Relaxed structures from a DFT study of these cases:
- the reaction C3H9Si* + H2 → C3H10Si + H* at a full inhibitor layer of (dimethylamino)trimethylsilane (bound by SiMe3(NMe2) + H* → SiC3H9* + C2H7N; 3.9 per nm²) on amorphous Ta2O5 with 4.7 OH per nm²
- the reaction C3H9OSi* + H2 → C3H10OSi + H* at a full inhibitor layer of (dimethylamino)trimethylsilane (bound by SiMe3(NMe2) + H* → SiC3H9* + C2H7N; 3.9 per nm²) on amorphous Ta2O5 with 4.7 OH per nm²
- H2 adsorbed on a full inhibitor layer of (dimethylamino)trimethylsilane (bound by SiMe3(NMe2) + H* → SiC3H9* + C2H7N; 3.9 per nm²) on amorphous Ta2O5 with 4.7 OH per nm²

They can include metastable forms and reference structures, such as a clean host or a free molecule. Learned potentials proposed many of the starting structures, and made any amorphous part.

A slab (C15H54O66Si5Ta24), relaxed in r2SCAN+rVV10 with the first 49 atoms held:
164
Lattice="11.1278 0 0 -0.443 11.4116 0 0 0 32.5" pbc="T T F"
H 3.724 9.519 6
H 2.882 7.387 6.176
O 2.842 9.295 6.318
O 2.924 6.495 6.567
H 0.595 9.244 6.573
H 1.854 0.684 7.546
O 0.745 9.534 7.479
H 6.773 5.905 7.679
O 9.882 7.999 7.74
O 7.698 6.181 7.752
O 4.599 10.291 7.785
O 2.536 0.328 8.125
O 4.84 5.154 8.054
Ta 2.679 9.712 8.248
Ta 3.183 6.081 8.387
O 7.596 0.341 8.471
O 9.711 10.951 8.577
H 5.228 4.593 8.747
O 1.61 5.16 8.701
O 10.525 2.332 8.774
O 10.202 5.142 8.752
Ta 9.133 6.652 8.841
O 3.209 7.957 8.753
Ta 5.841 0.005 9.033
O 1.934 2.64 8.963
Ta 10.502 9.309 9.037
O 4.866 1.625 9.154
Ta 9.224 1.087 9.33
Ta 0.371 3.85 9.551
O 7.918 2.576 9.663
O 1.227 9.525 9.707
Ta 3.028 1.444 9.814
O 8.508 8.423 9.819
O 3.427 10.754 9.916
O -0.254 7.551 10.129
O 3.652 5.793 10.381
O 8.093 5.995 10.474
O 5.946 4.169 10.618
O 5.814 10.594 10.649
Ta 7.89 4.029 10.814
O 9.86 3.814 10.904
O 9.649 0.663 11.041
O 5.704 8.032 10.97
O 10.435 9.963 11.014
O 1.763 1.004 11.234
O 3.557 2.826 11.165
O 1.224 3.877 11.188
Ta 7.494 7.897 11.373
O 2.809 8.551 11.393
Ta 4.319 4.604 11.545
Ta 0.81 8.417 11.553
Ta 4.373 9.525 11.614
Ta -0.188 11.4 12.201
O 1.237 6.771 12.426
O 7.713 9.418 12.441
O 3.788 11.237 12.519
O -0.048 2.023 12.589
O 7.996 3.484 12.583
Ta 1.943 2.738 12.719
O 10.207 8.098 12.732
O 0.993 9.977 12.727
O 2.899 4.639 12.929
O 5.357 5.499 12.893
Ta 10.01 3.578 13.006
O 9.913 5.425 12.97
O 7.664 6.82 12.995
O 4.817 9.038 13.365
O 3.602 2.359 13.686
O 9.732 11.104 13.68
O 1.693 0.89 13.76
O 0.762 3.934 13.811
Ta 3.566 0.462 14.099
Ta 1.744 5.839 14.058
Ta 9.633 6.992 14.071
Ta 8.225 10.151 14.14
O 6.791 11.352 14.221
Ta 6.458 5.957 14.322
O 2.917 7.299 14.398
O 9.39 3.272 14.807
O 0.117 6.585 14.943
O 8.59 8.442 14.922
O 2.956 10.166 15.033
O 8.291 5.716 15.166
Ta 4.019 8.599 15.17
O 6.266 4.281 15.277
O 5.555 7.201 15.258
H 0.068 10.061 15.341
O 5.002 0.801 15.453
O 2.391 5.046 15.671
H 1.971 1.941 16.041
Ta 7.978 3.841 15.951
Ta 6.682 0.315 16.083
O 5.622 9.713 16.061
O 8.197 10.768 16.162
H 10.795 1.495 16.262
O 7.45 2.056 16.289
H 3.67 2.334 16.437
H 10.734 8.703 16.383
C -0.191 9.774 16.361
H 10.959 3.887 16.741
H 6.09 9.155 16.697
C 2.637 2.401 16.777
O 3.526 8.213 16.978
H 0.706 9.932 16.961
Si 2.206 4.187 17.052
H 7.864 7.513 17.142
Si 9.567 10.766 17.135
C 10.546 1.124 17.26
C 0.419 4.368 17.528
H 0.135 5.419 17.556
H 6.241 6.947 17.582
H 2.552 1.835 17.707
H 9.768 1.765 17.673
O 8.206 4.47 17.709
H 2.172 10.901 17.768
H 0.305 1.227 17.889
H 4.42 4.771 17.868
H 0.878 7.608 17.924
O 6.58 0.145 18.008
C 7.239 7.167 17.969
C 3.411 4.902 18.271
H 3.838 10.976 18.299
H 3.241 5.97 18.362
H 0.156 3.902 18.479
Si 3.029 8.671 18.482
C 2.87 10.525 18.516
H 5.278 2.821 18.674
H 7.145 7.979 18.695
Si 7.942 5.682 18.843
H 9.316 8.919 18.756
C 9.191 10.003 18.799
C 1.391 7.853 18.856
H 10.265 6.563 19.08
H 8.178 10.215 19.139
H 8.372 2.567 19.175
H 3.368 4.445 19.261
H 4.205 1.602 19.35
H 1.507 6.93 19.427
H 0.741 8.519 19.429
Si 6.559 0.879 19.492
C 5.161 2.106 19.49
H 2.537 10.874 19.498
H 5.239 8.671 19.601
H 9.889 10.383 19.552
H 5.746 4.881 19.713
C 9.525 6.09 19.721
H 4.49 7.076 19.713
C 4.295 8.148 19.749
H 9.023 1.058 19.832
C 8.174 1.742 19.859
C 6.725 5.114 20.128
H 9.981 5.2 20.161
H 1.047 1.963 20.297
H 1.776 2.107 20.266
H 5.119 2.668 20.425
H 9.299 6.786 20.535
H 7.083 4.245 20.681
H 6.593 5.933 20.842
H 3.94 8.388 20.756
H 4.831 10.627 20.826
H 8.122 2.153 20.872
H 6.554 10.243 20.875
C 5.83 11.06 20.865
H 6.367 0.177 21.819

A slab (C15H54O66Si5Ta24), relaxed in r2SCAN+rVV10 with the first 49 atoms held:
164
Lattice="11.1278 0 0 -0.443 11.4116 0 0 0 32.5" pbc="T T F"
H 3.724 9.519 6
H 2.882 7.387 6.176
O 2.842 9.295 6.318
O 2.924 6.495 6.567
H 0.595 9.244 6.573
H 1.854 0.684 7.546
O 0.745 9.534 7.479
H 6.773 5.905 7.679
O 9.882 7.999 7.74
O 7.698 6.181 7.752
O 4.599 10.291 7.785
O 2.536 0.328 8.125
O 4.84 5.154 8.054
Ta 2.679 9.712 8.248
Ta 3.183 6.081 8.387
O 7.596 0.341 8.471
O 9.711 10.951 8.577
H 5.228 4.593 8.747
O 1.61 5.16 8.701
O 10.525 2.332 8.774
O 10.202 5.142 8.752
Ta 9.133 6.652 8.841
O 3.209 7.957 8.753
Ta 5.841 0.005 9.033
O 1.934 2.64 8.963
Ta 10.502 9.309 9.037
O 4.866 1.625 9.154
Ta 9.224 1.087 9.33
Ta 0.371 3.85 9.551
O 7.918 2.576 9.663
O 1.227 9.525 9.707
Ta 3.028 1.444 9.814
O 8.508 8.423 9.819
O 3.427 10.754 9.916
O -0.254 7.551 10.129
O 3.652 5.793 10.381
O 8.093 5.995 10.474
O 5.946 4.169 10.618
O 5.814 10.594 10.649
Ta 7.89 4.029 10.814
O 9.86 3.814 10.904
O 9.649 0.663 11.041
O 5.704 8.032 10.97
O 10.435 9.963 11.014
O 1.763 1.004 11.234
O 3.557 2.826 11.165
O 1.224 3.877 11.188
Ta 7.494 7.897 11.373
O 2.809 8.551 11.393
Ta 4.318 4.604 11.544
Ta 0.809 8.417 11.554
Ta 4.373 9.525 11.614
Ta -0.187 11.401 12.201
O 1.236 6.771 12.428
O 7.713 9.418 12.44
O 3.788 11.237 12.52
O -0.048 2.024 12.589
O 7.996 3.483 12.582
Ta 1.943 2.738 12.719
O 10.207 8.098 12.733
O 0.992 9.977 12.727
O 2.899 4.639 12.93
O 5.357 5.5 12.892
Ta 10.01 3.578 13.007
O 9.914 5.425 12.971
O 7.664 6.821 12.996
O 4.818 9.038 13.365
O 3.602 2.358 13.686
O 9.732 11.105 13.68
O 1.693 0.89 13.76
O 0.763 3.934 13.812
Ta 3.566 0.461 14.099
Ta 1.743 5.839 14.059
Ta 9.633 6.992 14.072
Ta 8.225 10.151 14.139
O 6.792 11.353 14.218
Ta 6.458 5.957 14.321
O 2.918 7.299 14.397
O 9.391 3.271 14.808
O 0.116 6.585 14.944
O 8.591 8.443 14.922
O 2.956 10.164 15.031
O 8.291 5.716 15.166
Ta 4.019 8.598 15.169
O 6.267 4.278 15.273
O 5.555 7.2 15.257
H 0.057 10.053 15.337
O 5.001 0.8 15.454
O 2.388 5.053 15.678
H 1.97 1.953 16.034
Ta 7.976 3.841 15.951
Ta 6.682 0.313 16.081
O 5.623 9.711 16.057
O 8.198 10.77 16.158
H 10.811 1.485 16.269
O 7.449 2.056 16.289
H 3.669 2.345 16.434
H 10.741 8.699 16.392
C -0.193 9.771 16.361
H 10.954 3.888 16.736
H 6.092 9.154 16.694
C 2.635 2.408 16.774
O 3.525 8.216 16.977
H 0.708 9.941 16.952
Si 2.2 4.192 17.057
H 7.842 7.51 17.134
Si 9.565 10.762 17.136
C 10.549 1.118 17.265
C 0.41 4.363 17.529
H 0.122 5.413 17.568
H 6.222 6.943 17.585
H 2.55 1.835 17.699
H 9.768 1.762 17.668
O 8.198 4.472 17.709
H 2.165 10.908 17.766
H 0.301 1.218 17.904
H 4.404 4.789 17.897
H 0.88 7.619 17.932
O 6.589 0.134 18.005
C 7.222 7.166 17.966
C 3.39 4.906 18.291
H 3.841 10.985 18.269
H 3.207 5.971 18.394
H 0.146 3.887 18.475
Si 3.032 8.682 18.481
C 2.875 10.537 18.505
H 5.337 2.848 18.623
H 7.13 7.98 18.689
Si 7.935 5.686 18.841
H 9.308 8.913 18.752
C 9.179 9.996 18.796
C 1.393 7.869 18.862
H 10.253 6.587 19.063
H 8.161 10.204 19.124
H 8.401 2.557 19.155
H 4.224 1.644 19.262
H 3.342 4.438 19.276
C 5.182 2.134 19.435
H 1.508 6.95 19.44
H 0.743 8.54 19.431
Si 6.565 0.892 19.477
H 2.56 10.893 19.491
H 5.243 8.694 19.596
H 9.866 10.377 19.557
H 5.743 4.898 19.735
C 9.521 6.106 19.707
H 4.5 7.095 19.714
C 4.301 8.167 19.747
H 9.026 1.052 19.848
C 8.183 1.744 19.848
C 6.731 5.118 20.137
H 9.986 5.22 20.143
H 5.113 2.697 20.367
H 9.294 6.8 20.523
H 7.089 4.241 20.676
H 3.945 8.409 20.753
H 4.817 10.668 20.833
H 8.116 2.174 20.852
H 6.617 5.932 20.86
H 6.537 10.276 20.892
C 5.817 11.097 20.867
H 6.357 0.229 21.812
H 9.221 3.618 22.788
H 9.067 4.344 22.766

A slab (C15H52O66Si5Ta24), relaxed in r2SCAN+rVV10 with the first 49 atoms held:
162
Lattice="11.1278 0 0 -0.443 11.4116 0 0 0 32.5" pbc="T T F"
H 3.724 9.519 6
H 2.882 7.387 6.176
O 2.842 9.295 6.318
O 2.924 6.495 6.567
H 0.595 9.244 6.573
H 1.854 0.684 7.546
O 0.745 9.534 7.479
H 6.773 5.905 7.679
O 9.882 7.999 7.74
O 7.698 6.181 7.752
O 4.599 10.291 7.785
O 2.536 0.328 8.125
O 4.84 5.154 8.054
Ta 2.679 9.712 8.248
Ta 3.183 6.081 8.387
O 7.596 0.341 8.471
O 9.711 10.951 8.577
H 5.228 4.593 8.747
O 1.61 5.16 8.701
O 10.525 2.332 8.774
O 10.202 5.142 8.752
Ta 9.133 6.652 8.841
O 3.209 7.957 8.753
Ta 5.841 0.005 9.033
O 1.934 2.64 8.963
Ta 10.502 9.309 9.037
O 4.866 1.625 9.154
Ta 9.224 1.087 9.33
Ta 0.371 3.85 9.551
O 7.918 2.576 9.663
O 1.227 9.525 9.707
Ta 3.028 1.444 9.814
O 8.508 8.423 9.819
O 3.427 10.754 9.916
O -0.254 7.551 10.129
O 3.652 5.793 10.381
O 8.093 5.995 10.474
O 5.946 4.169 10.618
O 5.814 10.594 10.649
Ta 7.89 4.029 10.814
O 9.86 3.814 10.904
O 9.649 0.663 11.041
O 5.704 8.032 10.97
O 10.435 9.963 11.014
O 1.763 1.004 11.234
O 3.557 2.826 11.165
O 1.224 3.877 11.188
Ta 7.494 7.897 11.373
O 2.809 8.551 11.393
Ta 4.319 4.604 11.544
Ta 0.809 8.417 11.554
Ta 4.373 9.525 11.614
Ta -0.188 11.401 12.201
O 1.237 6.771 12.426
O 7.713 9.417 12.442
O 3.788 11.236 12.52
O -0.049 2.023 12.589
O 7.995 3.484 12.583
Ta 1.943 2.738 12.719
O 10.208 8.098 12.733
O 0.993 9.977 12.727
O 2.899 4.638 12.928
O 5.357 5.498 12.893
Ta 10.01 3.578 13.007
O 9.914 5.425 12.972
O 7.665 6.821 12.996
O 4.816 9.037 13.365
O 3.601 2.358 13.687
O 9.73 11.105 13.679
O 1.693 0.89 13.76
O 0.761 3.934 13.809
Ta 3.565 0.461 14.099
Ta 1.743 5.838 14.058
Ta 9.633 6.992 14.072
Ta 8.224 10.152 14.142
O 6.789 11.351 14.222
Ta 6.459 5.956 14.321
O 2.916 7.298 14.402
O 9.392 3.272 14.81
O 0.117 6.586 14.945
O 8.594 8.444 14.925
O 2.957 10.164 15.034
O 8.291 5.716 15.166
Ta 4.02 8.598 15.17
O 6.267 4.282 15.28
O 5.557 7.202 15.256
H 0.094 10.127 15.356
O 5 0.801 15.453
O 2.39 5.035 15.664
Ta 7.979 3.842 15.952
Ta 6.68 0.316 16.085
H 1.959 1.939 16.054
O 5.622 9.713 16.062
O 8.198 10.776 16.161
H 10.792 1.516 16.294
O 7.448 2.057 16.288
H 10.747 8.738 16.349
H 3.665 2.308 16.447
C -0.182 9.81 16.363
H 6.084 9.157 16.704
C 2.633 2.393 16.787
H 10.974 3.903 16.801
O 3.536 8.208 16.98
H 0.702 9.954 16.985
Si 2.23 4.187 17.054
H 7.838 7.506 17.135
Si 9.563 10.778 17.141
C 10.528 1.139 17.286
C 0.456 4.383 17.571
H 0.178 5.435 17.602
H 6.22 6.934 17.589
H 2.541 1.832 17.72
H 9.74 1.774 17.689
O 8.212 4.471 17.71
H 2.219 10.893 17.731
H 4.474 4.692 17.833
H 0.276 1.243 17.931
H 0.834 7.684 17.928
O 6.581 0.145 18.009
C 7.221 7.16 17.968
C 3.477 4.906 18.227
H 3.368 5.987 18.241
H 3.855 10.96 18.343
H 0.211 3.921 18.529
Si 3.031 8.661 18.484
C 2.875 10.515 18.515
H 5.276 2.806 18.689
H 7.128 7.974 18.691
H 9.308 8.909 18.731
Si 7.938 5.682 18.843
C 9.187 9.992 18.792
C 1.397 7.834 18.851
H 10.253 6.588 19.072
H 8.174 10.202 19.137
H 8.369 2.563 19.195
H 3.413 4.521 19.247
H 1.531 6.86 19.325
H 4.202 1.596 19.378
Si 6.56 0.868 19.499
C 5.162 2.094 19.507
H 0.789 8.448 19.519
H 9.887 10.357 19.55
H 2.498 10.868 19.479
H 5.235 8.641 19.618
H 5.752 4.867 19.72
C 9.518 6.11 19.716
H 4.461 7.06 19.744
H 9.023 1.053 19.847
C 4.282 8.135 19.764
C 8.171 1.733 19.874
C 6.731 5.106 20.132
H 9.983 5.226 20.158
H 5.13 2.659 20.441
H 9.285 6.806 20.528
H 7.097 4.239 20.682
H 6.597 5.923 20.847
H 3.922 8.393 20.764
H 4.836 10.605 20.823
H 8.112 2.138 20.889
H 6.559 10.221 20.865
C 5.834 11.038 20.863
H 6.374 0.148 21.82

A slab (C15H52O66Si5Ta24), relaxed in r2SCAN+rVV10 with the first 49 atoms held:
162
Lattice="11.1278 0 0 -0.443 11.4116 0 0 0 32.5" pbc="T T F"
H 3.724 9.519 6
H 2.882 7.387 6.176
O 2.842 9.295 6.318
O 2.924 6.495 6.567
H 0.595 9.244 6.573
H 1.854 0.684 7.546
O 0.745 9.534 7.479
H 6.773 5.905 7.679
O 9.882 7.999 7.74
O 7.698 6.181 7.752
O 4.599 10.291 7.785
O 2.536 0.328 8.125
O 4.84 5.154 8.054
Ta 2.679 9.712 8.248
Ta 3.183 6.081 8.387
O 7.596 0.341 8.471
O 9.711 10.951 8.577
H 5.228 4.593 8.747
O 1.61 5.16 8.701
O 10.525 2.332 8.774
O 10.202 5.142 8.752
Ta 9.133 6.652 8.841
O 3.209 7.957 8.753
Ta 5.841 0.005 9.033
O 1.934 2.64 8.963
Ta 10.502 9.309 9.037
O 4.866 1.625 9.154
Ta 9.224 1.087 9.33
Ta 0.371 3.85 9.551
O 7.918 2.576 9.663
O 1.227 9.525 9.707
Ta 3.028 1.444 9.814
O 8.508 8.423 9.819
O 3.427 10.754 9.916
O -0.254 7.551 10.129
O 3.652 5.793 10.381
O 8.093 5.995 10.474
O 5.946 4.169 10.618
O 5.814 10.594 10.649
Ta 7.89 4.029 10.814
O 9.86 3.814 10.904
O 9.649 0.663 11.041
O 5.704 8.032 10.97
O 10.435 9.963 11.014
O 1.763 1.004 11.234
O 3.557 2.826 11.165
O 1.224 3.877 11.188
Ta 7.494 7.897 11.373
O 2.809 8.551 11.393
Ta 4.319 4.604 11.545
Ta 0.809 8.416 11.554
Ta 4.373 9.525 11.613
Ta -0.188 11.4 12.202
O 1.234 6.771 12.431
O 7.712 9.418 12.44
O 3.788 11.237 12.518
O -0.047 2.024 12.589
O 7.995 3.484 12.582
Ta 1.944 2.738 12.719
O 10.204 8.098 12.731
O 0.992 9.976 12.728
O 2.901 4.637 12.936
O 5.357 5.5 12.891
Ta 10.01 3.577 13.007
O 9.915 5.423 12.973
O 7.665 6.818 12.994
O 4.822 9.041 13.363
O 3.604 2.356 13.683
O 9.732 11.104 13.681
O 1.693 0.89 13.76
O 0.765 3.932 13.817
Ta 3.565 0.46 14.098
Ta 1.745 5.838 14.062
Ta 9.633 6.992 14.071
Ta 8.225 10.149 14.14
O 6.79 11.349 14.219
Ta 6.46 5.956 14.32
O 2.929 7.292 14.382
O 9.385 3.264 14.802
O 0.117 6.591 14.943
O 8.587 8.439 14.921
O 2.954 10.161 15.027
O 8.291 5.713 15.166
Ta 4.019 8.596 15.164
O 6.266 4.276 15.27
O 5.558 7.2 15.256
H 0.029 9.996 15.332
O 4.996 0.799 15.456
O 2.375 5.078 15.702
Ta 7.973 3.838 15.949
H 1.995 1.968 16.01
Ta 6.678 0.312 16.08
O 5.615 9.71 16.062
O 8.195 10.761 16.159
H 10.827 1.457 16.276
O 7.449 2.051 16.284
H 3.675 2.396 16.442
H 10.75 8.667 16.435
C -0.2 9.74 16.368
H 10.92 3.83 16.634
H 6.088 9.152 16.694
C 2.635 2.429 16.768
H 0.712 9.939 16.935
O 3.51 8.203 16.964
Si 2.141 4.196 17.063
H 7.856 7.51 17.139
Si 9.561 10.74 17.139
C 10.553 1.092 17.269
C 0.327 4.321 17.45
H 0.011 5.364 17.471
H 6.232 6.942 17.572
H 9.769 1.739 17.661
H 2.549 1.841 17.683
O 8.181 4.466 17.71
H 2.2 10.909 17.745
H 0.298 1.192 17.919
O 6.586 0.141 18.003
H 4.235 5.03 18.009
C 7.227 7.165 17.964
H 0.985 7.374 17.951
H 3.863 10.971 18.293
H 0.034 3.844 18.387
C 3.223 4.895 18.402
Si 3.017 8.671 18.466
C 2.889 10.528 18.5
H 5.32 2.854 18.626
H 2.858 5.868 18.719
H 7.127 7.977 18.688
Si 7.928 5.68 18.842
C 1.351 7.901 18.835
H 9.271 8.902 18.767
C 9.159 9.986 18.801
H 10.254 6.556 19.057
H 0.613 8.664 19.093
H 8.143 10.213 19.122
H 8.383 2.558 19.175
H 4.212 1.646 19.268
H 3.275 4.245 19.277
C 5.171 2.137 19.436
Si 6.551 0.892 19.478
H 2.549 10.879 19.479
H 5.222 8.648 19.59
H 9.847 10.364 19.564
H 5.729 4.899 19.728
C 9.519 6.085 19.706
H 4.471 7.052 19.667
H 1.391 7.19 19.661
C 4.277 8.122 19.728
H 9.013 1.048 19.851
C 8.17 1.739 19.863
C 6.715 5.123 20.134
H 9.977 5.193 20.14
H 5.106 2.696 20.372
H 9.305 6.781 20.522
H 7.069 4.248 20.681
H 3.923 8.342 20.739
H 4.794 10.637 20.782
C 5.787 11.08 20.85
H 8.108 2.158 20.872
H 6.597 5.94 20.852
H 6.517 10.268 20.88
H 6.293 0.197 21.805

A slab (C12H44O66Si4Ta24), relaxed in r2SCAN+rVV10 with the first 49 atoms held:
150
Lattice="11.1278 0 0 -0.443 11.4116 0 0 0 32.5" pbc="T T F"
H 3.724 9.519 6
H 2.882 7.387 6.176
O 2.842 9.295 6.318
O 2.924 6.495 6.567
H 0.595 9.244 6.573
H 1.854 0.684 7.546
O 0.745 9.534 7.479
H 6.773 5.905 7.679
O 9.882 7.999 7.74
O 7.698 6.181 7.752
O 4.599 10.291 7.785
O 2.536 0.328 8.125
O 4.84 5.154 8.054
Ta 2.679 9.712 8.248
Ta 3.183 6.081 8.387
O 7.596 0.341 8.471
O 9.711 10.951 8.577
H 5.228 4.593 8.747
O 1.61 5.16 8.701
O 10.525 2.332 8.774
O 10.202 5.142 8.752
Ta 9.133 6.652 8.841
O 3.209 7.957 8.753
Ta 5.841 0.005 9.033
O 1.934 2.64 8.963
Ta 10.502 9.309 9.037
O 4.866 1.625 9.154
Ta 9.224 1.087 9.33
Ta 0.371 3.85 9.551
O 7.918 2.576 9.663
O 1.227 9.525 9.707
Ta 3.028 1.444 9.814
O 8.508 8.423 9.819
O 3.427 10.754 9.916
O -0.254 7.551 10.129
O 3.652 5.793 10.381
O 8.093 5.995 10.474
O 5.946 4.169 10.618
O 5.814 10.594 10.649
Ta 7.89 4.029 10.814
O 9.86 3.814 10.904
O 9.649 0.663 11.041
O 5.704 8.032 10.97
O 10.435 9.963 11.014
O 1.763 1.004 11.234
O 3.557 2.826 11.165
O 1.224 3.877 11.188
Ta 7.494 7.897 11.373
O 2.809 8.551 11.393
Ta 4.316 4.608 11.548
Ta 0.808 8.416 11.558
Ta 4.376 9.519 11.602
Ta -0.204 11.399 12.209
O 7.705 9.412 12.448
O 1.239 6.786 12.457
O 3.777 11.202 12.526
O -0.034 2.028 12.582
O 8.005 3.5 12.588
Ta 1.961 2.721 12.722
O 10.191 8.09 12.714
O 0.981 9.974 12.734
O 5.358 5.52 12.871
Ta 10.023 3.578 12.993
O 2.909 4.606 12.95
O 9.962 5.42 12.985
O 7.682 6.805 12.982
O 4.854 9.016 13.345
O 3.6 2.3 13.677
O 9.683 11.116 13.664
O 1.663 0.869 13.782
O 0.789 3.915 13.85
Ta 3.519 0.401 14.102
Ta 1.696 5.794 14.069
Ta 9.621 7.004 14.068
Ta 8.182 10.161 14.157
O 6.689 11.295 14.226
Ta 6.476 5.935 14.305
O 2.98 7.225 14.287
O 9.4 3.213 14.779
O 0.102 6.636 14.945
O 8.576 8.453 14.918
O 2.941 10.085 15.011
O 8.302 5.678 15.14
Ta 4.026 8.525 15.098
O 6.263 4.255 15.23
O 5.607 7.186 15.26
H 0.107 10.238 15.388
O 4.875 0.785 15.515
O 2.35 5.231 15.785
Ta 7.973 3.778 15.891
Ta 6.579 0.291 16.082
O 5.556 9.679 16.087
O 7.386 2.016 16.236
O 8.16 10.816 16.158
H 10.753 1.65 16.278
H 10.669 8.837 16.311
H 2.847 5.81 16.375
C -0.22 9.898 16.372
H 6.038 9.128 16.716
O 3.506 7.965 16.87
H 0.639 9.983 17.039
Si 9.531 10.886 17.132
H 8.212 7.479 17.24
C 10.524 1.246 17.267
H 6.544 6.959 17.505
O 8.268 4.357 17.646
H 9.784 1.891 17.743
H 0.681 7.573 17.749
H 2.293 10.652 17.684
H 0.312 1.299 17.866
O 6.49 0.119 17.994
C 7.512 7.111 17.993
Si 2.955 8.346 18.373
H 3.862 10.602 18.446
H 5.056 2.724 18.545
C 2.849 10.201 18.505
C 1.335 7.464 18.616
Si 8.037 5.531 18.823
H 1.521 6.395 18.752
H 7.383 7.885 18.754
H 9.414 9.061 18.79
C 9.177 10.127 18.806
H 10.463 5.869 19.066
H 8.135 10.239 19.106
H 3.98 1.478 19.167
H 8.162 2.515 19.213
C 4.907 2.019 19.367
H 5.739 4.821 19.411
H 2.404 10.527 19.449
Si 6.343 0.837 19.477
H 4.272 6.622 19.543
H 0.804 7.824 19.5
H 5.148 8.158 19.539
C 4.16 7.704 19.642
H 9.804 10.59 19.572
C 9.638 5.652 19.744
H 8.772 1.019 19.924
C 7.931 1.713 19.913
C 6.66 5.021 19.961
H 9.856 4.707 20.248
H 4.773 2.595 20.286
H 6.901 4.137 20.55
H 9.606 6.439 20.501
H 6.454 5.843 20.652
H 3.807 7.906 20.657
H 4.661 10.424 20.658
H 6.406 10.217 20.816
C 5.602 10.956 20.791
H 7.855 2.145 20.915
H 6.019 0.027 21.772

A slab (C12H44O66Si4Ta24), relaxed in r2SCAN+rVV10 with the first 49 atoms held:
150
Lattice="11.1278 0 0 -0.443 11.4116 0 0 0 32.5" pbc="T T F"
H 3.724 9.519 6
H 2.882 7.387 6.176
O 2.842 9.295 6.318
O 2.924 6.495 6.567
H 0.595 9.244 6.573
H 1.854 0.684 7.546
O 0.745 9.534 7.479
H 6.773 5.905 7.679
O 9.882 7.999 7.74
O 7.698 6.181 7.752
O 4.599 10.292 7.785
O 2.536 0.328 8.125
O 4.84 5.154 8.054
Ta 2.679 9.712 8.248
Ta 3.183 6.081 8.387
O 7.596 0.341 8.471
O 9.711 10.951 8.577
H 5.228 4.592 8.747
O 1.61 5.16 8.701
O 10.525 2.332 8.774
O 10.202 5.142 8.752
Ta 9.133 6.652 8.841
O 3.209 7.957 8.753
Ta 5.841 0.005 9.033
O 1.934 2.64 8.963
Ta 10.502 9.309 9.037
O 4.866 1.625 9.154
Ta 9.224 1.087 9.33
Ta 0.372 3.85 9.551
O 7.918 2.576 9.663
O 1.227 9.526 9.707
Ta 3.028 1.444 9.814
O 8.508 8.423 9.819
O 3.427 10.754 9.916
O -0.254 7.551 10.129
O 3.652 5.792 10.381
O 8.093 5.994 10.474
O 5.946 4.169 10.618
O 5.814 10.594 10.649
Ta 7.89 4.029 10.814
O 9.86 3.814 10.904
O 9.649 0.663 11.041
O 5.704 8.032 10.97
O 10.435 9.963 11.014
O 1.763 1.004 11.234
O 3.557 2.826 11.165
O 1.224 3.877 11.188
Ta 7.494 7.897 11.373
O 2.809 8.551 11.393
Ta 4.315 4.606 11.547
Ta 0.818 8.405 11.558
Ta 4.373 9.521 11.616
Ta -0.193 11.397 12.201
O 1.279 6.751 12.428
O 7.728 9.399 12.462
O 3.789 11.237 12.511
O -0.045 2.024 12.572
O 8 3.504 12.585
Ta 1.937 2.741 12.719
O 1.004 9.98 12.718
O 10.257 8.092 12.759
O 2.896 4.641 12.916
O 5.367 5.5 12.886
Ta 10.033 3.59 12.975
O 9.935 5.44 12.963
O 7.689 6.826 13.003
O 4.799 9.019 13.37
O 3.563 2.366 13.726
O 9.703 11.106 13.662
O 1.668 0.884 13.764
O 0.759 3.938 13.805
Ta 3.529 0.44 14.083
Ta 1.737 5.841 14.085
Ta 9.645 6.991 14.082
Ta 8.208 10.161 14.175
O 6.711 11.3 14.195
Ta 6.469 5.95 14.318
O 2.838 7.354 14.466
O 9.407 3.221 14.763
O 8.634 8.46 14.94
O 0.121 6.543 14.982
O 8.313 5.696 15.148
O 2.969 10.179 15.056
O 5.549 7.185 15.245
Ta 4.026 8.598 15.188
O 6.276 4.288 15.28
O 4.922 0.877 15.442
H 0.061 10.276 15.387
H 3.203 4.234 15.605
O 2.578 4.964 15.58
Ta 8.017 3.8 15.894
Ta 6.599 0.342 16.032
O 5.661 9.713 16.032
O 8.205 10.877 16.144
O 7.424 2.045 16.265
H 10.726 1.782 16.36
C -0.149 10.023 16.427
H -0.278 8.94 16.496
H 5.895 9.293 16.869
H 8.006 7.552 17.021
O 3.636 8.206 17.01
H 0.753 10.276 16.991
Si 9.548 10.969 17.158
C 10.498 1.34 17.334
O 8.44 4.365 17.624
H 10.781 6.398 17.626
H 6.57 6.734 17.645
H 9.736 1.948 17.824
H 5.354 3.133 17.811
O 6.337 0.142 17.933
H 0.277 1.395 17.945
C 7.569 7.094 17.91
H 2.174 5.655 17.995
H 3.936 2.133 18.106
H 3.874 5.41 18.349
C 4.85 2.522 18.564
Si 8.612 5.717 18.603
C 10.42 6.119 18.621
Si 3.305 7.788 18.571
H 0.948 8.557 18.555
C 2.982 5.961 18.659
H 7.445 7.87 18.667
H 9.278 9.16 18.822
C 9.109 10.238 18.82
H -0.128 5.253 18.95
C 1.835 8.784 19.144
H 2.027 9.856 19.055
H 8.064 10.422 19.078
Si 5.931 1.138 19.196
H 8.028 2.461 19.27
H 10.638 6.942 19.306
H 5.299 9.091 19.332
H 4.55 3.181 19.384
H 9.736 10.672 19.603
H 2.736 5.658 19.681
H 5.479 7.37 19.707
C 4.768 8.196 19.665
C 7.492 1.807 19.96
H 3.687 11.07 20.077
H 1.613 8.569 20.193
H 8.164 1.001 20.262
H 6.964 4.931 20.277
C 8 5.277 20.304
C 4.993 0.182 20.492
H 4.424 8.387 20.685
H 8.604 4.497 20.769
H 7.252 2.39 20.853
H 8.039 6.162 20.944
H 5.18 10.856 20.991
H 4.626 0.875 21.255
